Relaxed crystal structures

Hg2SbF6 (P-1), relaxed in r2SCAN+rVV10:
{"group": "P-1", "cell": {"a": 5.674, "b": 5.614, "c": 10.136, "alpha": 86.22, "beta": 110.16, "gamma": 90.49}, "sites": [["Hg", "2i", 0.0228, 0.0328, 0.1301], ["Hg", "2i", 0.1379, 0.0516, 0.4085], ["Sb", "2i", 0.5835, 0.5336, 0.2499], ["F", "2i", 0.2338, 0.5081, 0.1542], ["F", "2i", 0.9323, 0.5568, 0.3506], ["F", "2i", 0.5198, 0.699, 0.3927], ["F", "2i", 0.5839, 0.8316, 0.1509], ["F", "2i", 0.5769, 0.2373, 0.352], ["F", "2i", 0.6602, 0.365, 0.1143]]}

Cd2TaF6 (P-1), relaxed in r2SCAN+rVV10:
{"group": "P-1", "cell": {"a": 5.757, "b": 5.593, "c": 9.997, "alpha": 85.65, "beta": 108.9, "gamma": 91.14}, "sites": [["Cd", "2i", -0.0095, 0.0635, 0.125], ["Cd", "2i", 0.16, -0.0044, 0.4162], ["Ta", "2i", 0.5848, 0.5305, 0.2513], ["F", "2i", 0.243, 0.4926, 0.1568], ["F", "2i", 0.9269, 0.5473, 0.3508], ["F", "2i", 0.5232, 0.7016, 0.3954], ["F", "2i", 0.5914, 0.8278, 0.1485], ["F", "2i", 0.5756, 0.2314, 0.3598], ["F", "2i", 0.6665, 0.3588, 0.1145]]}

HgAl2F6 (Fd-3m), relaxed in r2SCAN+rVV10:
{"group": "Fd-3m", "origin": 2, "cell": {"a": 9.725}, "sites": [["Hg", "8b", 0.375, 0.375, 0.375], ["Al", "16c", 0, 0, 0], ["F", "48f", 0.309, 0.125, 0.125]]}

HgSc2F6 (Fd-3m), relaxed in r2SCAN+rVV10:
{"group": "Fd-3m", "origin": 2, "cell": {"a": 10.842}, "sites": [["Hg", "8b", 0.375, 0.375, 0.375], ["Sc", "16c", 0, 0, 0], ["F", "48f", 0.3073, 0.125, 0.125]]}

B2TeF6 (P3121), relaxed in r2SCAN+rVV10:
{"group": "P3_121", "cell": {"a": 10.02, "c": 5.536}, "sites": [["Te", "3a", 0.115, 0, "1/3"], ["B", "6c", 0.5393, 0.1307, 0.593], ["F", "6c", 0.4679, -0.0209, 0.5831], ["F", "6c", 0.6841, 0.2119, 0.5267], ["F", "6c", 0.4652, 0.1995, 0.6698]]}

B2TeF6 (P31), relaxed in r2SCAN+rVV10:
{"group": "P3_1", "cell": {"a": 9.802, "c": 5.461}, "sites": [["Te", "3a", -0.0578, -0.1367, 0.3333], ["B", "3a", 0.5785, 0.1299, 0.5598], ["F", "3a", 0.5095, 0.0201, 0.7276], ["F", "3a", 0.6897, 0.1358, 0.4199], ["F", "3a", 0.5321, 0.2348, 0.5323], ["B", "3a", 0.3588, -0.1506, 0.0941], ["F", "3a", 0.3803, -0.03, 0.23], ["F", "3a", 0.4633, -0.1981, 0.1057], ["F", "3a", 0.2379, -0.2213, -0.0524]]}

B2TeF6 (P41), relaxed in r2SCAN+rVV10:
{"group": "P4_1", "cell": {"a": 10.77, "c": 5.266}, "sites": [["Te", "4a", 0.1294, 0.0872, -0.03], ["B", "4a", 0.5438, 0.1096, -0.0414], ["F", "4a", 0.5797, 0.0502, 0.1648], ["F", "4a", 0.4354, 0.1642, 0.9539], ["F", "4a", 0.6185, 0.116, 0.7609], ["B", "4a", 0.6665, 0.3636, 0.7215], ["F", "4a", 0.5971, 0.3613, 0.5144], ["F", "4a", 0.7873, 0.3709, 0.7014], ["F", "4a", 0.6134, 0.354, -0.0542]]}

B2TeF6 (P21), relaxed in r2SCAN+rVV10:
{"group": "P2_1", "cell": {"a": 9.794, "b": 5.341, "c": 11.533, "beta": 96}, "sites": [["B", "2a", 0.0565, 0, 0.407], ["B", "2a", 0.1196, 0.0883, 0.8626], ["B", "2a", 0.1961, 0.8605, 0.1434], ["B", "2a", 0.3803, 0.3744, 0.9656], ["Te", "2a", 0.3866, 0.3651, 0.3845], ["Te", "2a", 0.3944, 0.5076, 0.6032], ["F", "2a", 0.0448, 0.5802, 0.6667], ["F", "2a", 0.0724, 0.0897, 0.514], ["F", "2a", 0.1136, 0.0732, 0.7494], ["F", "2a", 0.1226, 0.8839, 0.9271], ["F", "2a", 0.1293, 0.0705, 0.1538], ["F", "2a", 0.1307, 0.6435, 0.1421], ["F", "2a", 0.1316, 0.309, 0.9151], ["F", "2a", 0.1425, 0.8309, 0.3741], ["F", "2a", 0.329, 0.8632, 0.1366], ["F", "2a", 0.3666, 0.3661, 0.0771], ["F", "2a", 0.386, 0.5899, 0.9113], ["F", "2a", 0.3907, 0.1635, 0.9069]]}

B2TeF6 (P21), relaxed in r2SCAN+rVV10:
{"group": "P2_1", "cell": {"a": 10.188, "b": 5.308, "c": 11.412, "beta": 97.15}, "sites": [["B", "2a", -0.0613, -0.0083, 0.4131], ["B", "2a", 0.1831, -0.023, 0.8488], ["B", "2a", 0.0881, 0.9545, 0.1536], ["B", "2a", 0.3952, 0.5001, 0.9477], ["Te", "2a", 0.449, 0.5638, 0.3546], ["Te", "2a", 0.3414, 0.9256, 0.5037], ["F", "2a", 0.1681, 0.385, 0.6389], ["F", "2a", -0.0522, 0.0642, 0.5246], ["F", "2a", 0.1164, -0.0923, 0.7481], ["F", "2a", 0.1489, 0.8918, 0.949], ["F", "2a", 0.1157, 0.1935, 0.1425], ["F", "2a", 0.1798, 0.792, 0.1939], ["F", "2a", 0.0348, 0.3735, 0.8763], ["F", "2a", 0.0413, 0.0316, 0.3556], ["F", "2a", 0.4853, 0.9009, 0.0486], ["F", "2a", 0.326, 0.4669, 0.0353], ["F", "2a", 0.3485, 0.6351, 0.8545], ["F", "2a", 0.2834, 0.1335, 0.8496]]}

HgGa2F6 (Fd-3m), relaxed in r2SCAN+rVV10:
{"group": "Fd-3m", "origin": 2, "cell": {"a": 10.1}, "sites": [["Hg", "8b", 0.375, 0.375, 0.375], ["Ga", "16c", 0, 0, 0], ["F", "48f", 0.3117, 0.125, 0.125]]}

B2PoF6 (P31), relaxed in r2SCAN+rVV10:
{"group": "P3_1", "cell": {"a": 9.837, "c": 5.615}, "sites": [["Po", "3a", -0.0617, -0.1479, 0.3333], ["B", "3a", 0.5807, 0.1288, 0.5529], ["F", "3a", 0.5109, 0.0207, 0.7174], ["F", "3a", 0.6929, 0.1343, 0.4208], ["F", "3a", 0.5346, 0.2331, 0.5207], ["B", "3a", 0.3629, -0.1512, 0.0873], ["F", "3a", 0.3878, -0.0294, 0.2181], ["F", "3a", 0.465, -0.2012, 0.0973], ["F", "3a", 0.2415, -0.2207, -0.0537]]}

B2TeF6 (C2), relaxed in r2SCAN+rVV10:
{"group": "C2", "cell": {"a": 35.21, "b": 4.273, "c": 5.603, "beta": 98.64}, "sites": [["B", "4c", 0.1217, 0, 0.2215], ["B", "4c", 0.145, 0.4953, 0.7166], ["B", "4c", 0.2373, 0.4882, 0.2535], ["Te", "2a", 0, 0.6639, 0], ["Te", "4c", 0.0295, 0.1087, 0.6888], ["F", "4c", 0.0885, 0.1407, 0.2111], ["F", "4c", 0.1157, 0.6303, 0.5815], ["F", "4c", 0.1247, 0.739, 0.1002], ["F", "4c", 0.1395, 0.2341, 0.8323], ["F", "4c", 0.1524, 0.1206, 0.3535], ["F", "4c", 0.1793, 0.6177, 0.7348], ["F", "4c", 0.2036, 0.6201, 0.2492], ["F", "4c", 0.2321, 0.1143, 0.6185], ["F", "4c", 0.2405, 0.2289, 0.1309]]}

HgAl2F6 (Fd-3m), relaxed in r2SCAN:
{"group": "Fd-3m", "origin": 2, "cell": {"a": 9.763}, "sites": [["Hg", "8b", 0.375, 0.375, 0.375], ["Al", "16c", 0, 0, 0], ["F", "48f", 0.3084, 0.125, 0.125]]}
